Relaxed structures: TiPt2Al4

Films of TiPt2Al4 were cut with (0001), (11-20) or (10-11) faces. Each has the bulk's composition, and bare surfaces. Indices refer to the conventional cell of the ordered crystal (R-3m). The in-plane lattice was held at the bulk's, and all atoms relaxed.

The (0001) surface of TiPt2Al4 (R-3m), 13.8 Å film, spin-polarized, relaxed in r2SCAN:
14
Lattice="4.2764 0 0 -2.1382 3.7035 0 0 0 25.3512" pbc="T T F"
Al 2.138 1.234 6.6
Pt 0 0 7.609
Al 0 2.469 7.943
Ti 2.138 1.234 9.235
Al 0 0 10.372
Pt 0 2.469 10.89
Al 2.138 1.234 11.933
Al 0 2.469 13.418
Pt 2.138 1.234 14.461
Al 0 0 14.979
Ti 0 2.469 16.116
Al 2.138 1.234 17.408
Pt 0 0 17.742
Al 0 2.469 18.751

The (0001) surface of TiPt2Al4 (R-3m), 13.8 Å film, spin-polarized, relaxed in PBEsol:
14
Lattice="4.2738 0 0 -2.1369 3.7012 0 0 0 25.3512" pbc="T T F"
Al 2.137 1.234 6.592
Pt 0 0 7.581
Al 0 2.467 7.965
Ti 2.137 1.234 9.259
Al 0 0 10.356
Pt 0 2.467 10.874
Al 2.137 1.234 11.95
Al 0 2.467 13.402
Pt 2.137 1.234 14.478
Al 0 0 14.996
Ti 0 2.467 16.093
Al 2.137 1.234 17.386
Pt 0 0 17.77
Al 0 2.467 18.759

The (11-20) surface of TiPt2Al4 (R-3m), 10.7 Å film, spin-polarized, relaxed in r2SCAN (doubtful):
35
Lattice="7.391 0.0176 0 -2.4909 6.9756 0 0 0 21.5479" pbc="T T F"
Al 5.876 0.788 6.304
Al -0.976 6.205 6.304
Al 3.538 2.553 6.509
Ti -1.245 3.488 6.463
Al 1.362 4.44 6.509
Pt 1.067 1.785 6.652
Pt 3.833 5.209 6.652
Ti 0 0 8.447
Al 2.605 0.914 8.625
Al 2.295 6.08 8.625
Pt 5.017 1.728 8.672
Al 0.218 2.77 8.695
Al 4.682 4.223 8.695
Pt -0.117 5.265 8.672
Al 6.013 0.768 10.774
Pt 1.188 1.728 10.774
Al 3.575 2.552 10.774
Ti -1.245 3.488 10.774
Al 1.325 4.441 10.774
Pt 3.712 5.265 10.774
Al -1.113 6.225 10.774
Al 2.605 0.914 12.923
Pt 5.017 1.728 12.876
Al 0.218 2.77 12.853
Al 4.682 4.223 12.853
Pt -0.117 5.265 12.876
Al 2.295 6.08 12.923
Ti 0 0 13.101
Pt 1.067 1.785 14.896
Pt 3.833 5.209 14.896
Al 3.538 2.553 15.039
Al 1.362 4.44 15.039
Ti -1.245 3.488 15.085
Al 5.876 0.788 15.244
Al -0.976 6.205 15.244

The (11-20) surface of TiPt2Al4 (R-3m), 10.7 Å film, spin-polarized, relaxed in PBEsol:
35
Lattice="7.3376 0.0001 0 -2.4894 6.9712 0 0 0 21.5479" pbc="T T F"
Al 5.835 0.771 6.287
Al -0.987 6.2 6.287
Al 3.512 2.535 6.482
Ti -1.245 3.486 6.486
Al 1.336 4.436 6.482
Pt 1.043 1.779 6.646
Pt 3.805 5.192 6.646
Ti 0 0 8.443
Al 2.587 0.908 8.617
Al 2.261 6.064 8.617
Pt 5.005 1.719 8.671
Al 0.226 2.765 8.696
Al 4.622 4.207 8.696
Pt -0.156 5.252 8.671
Al 5.971 0.752 10.774
Pt 1.181 1.724 10.774
Al 3.558 2.535 10.774
Ti -1.245 3.486 10.774
Al 1.29 4.436 10.774
Pt 3.667 5.247 10.774
Al -1.123 6.22 10.774
Al 2.587 0.908 12.931
Pt 5.005 1.719 12.877
Al 0.226 2.765 12.852
Al 4.622 4.207 12.852
Pt -0.156 5.252 12.877
Al 2.261 6.064 12.931
Ti 0 0 13.105
Pt 1.043 1.779 14.902
Pt 3.805 5.192 14.902
Al 3.512 2.535 15.066
Ti -1.245 3.486 15.062
Al 1.336 4.436 15.066
Al 5.835 0.771 15.26
Al -0.987 6.2 15.26

The (10-11) surface of TiPt2Al4 (R-3m), 10.9 Å film, spin-polarized, relaxed in r2SCAN:
21
Lattice="4.2764 0 0 -2.1382 7.0749 0 0 0 23.1249" pbc="T T F"
Al 2.138 5.662 6.474
Pt 0 1.164 7.206
Al 0 3.733 7.436
Ti 0 6.507 7.745
Al 2.138 2.07 8.368
Pt 2.138 4.562 8.824
Al 0 0.188 9.392
Al 0 4.865 10.097
Pt 2.138 0.539 10.662
Al 2.138 3.054 11.053
Ti 2.138 5.764 11.562
Al 0 1.398 12.072
Pt 0 3.913 12.462
Al 0 6.662 13.028
Al 2.138 4.264 13.733
Pt 2.138 6.965 14.3
Al 0 2.382 14.757
Ti 0 5.02 15.38
Al 2.138 0.719 15.689
Pt 2.138 3.288 15.919
Al 2.138 5.865 16.651

The (10-11) surface of TiPt2Al4 (R-3m), 10.9 Å film, spin-polarized, relaxed in PBEsol:
21
Lattice="4.2738 0 0 -2.1369 7.0195 0 0 0 23.1249" pbc="T T F"
Al 2.137 5.623 6.477
Pt 0 1.182 7.203
Al 0 3.754 7.372
Ti 0 6.5 7.727
Al 2.137 2.093 8.364
Pt 2.137 4.564 8.859
Al 0 0.214 9.379
Al 0 4.865 10.09
Pt 2.137 0.531 10.677
Al 2.137 3.035 11.061
Ti 2.137 5.718 11.562
Al 0 1.382 12.064
Pt 0 3.886 12.448
Al 0 6.572 13.035
Al 2.137 4.204 13.746
Pt 2.137 6.873 14.266
Al 0 2.324 14.761
Ti 0 4.937 15.398
Al 2.137 0.663 15.753
Pt 2.137 3.235 15.922
Al 2.137 5.813 16.648
